Relaxed crystal structures

Sr3MnSnO7 (I4mm), relaxed in r2SCAN+U:
{"group": "I4mm", "cell": {"a": 3.942, "c": 20.384}, "sites": [["Sr", "2a", 0, 0, 0], ["Sr", "2a", 0, 0, 0.1752], ["Sr", "2a", 0, 0, 0.3698], ["Mn", "2a", 0, 0, 0.5826], ["Sn", "2a", 0, 0, 0.7782], ["O", "2a", 0, 0, 0.4907], ["O", "2a", 0, 0, 0.6758], ["O", "2a", 0, 0, 0.8803], ["O", "4b", 0, 0.5, 0.0843], ["O", "4b", 0, 0.5, 0.2771]]}
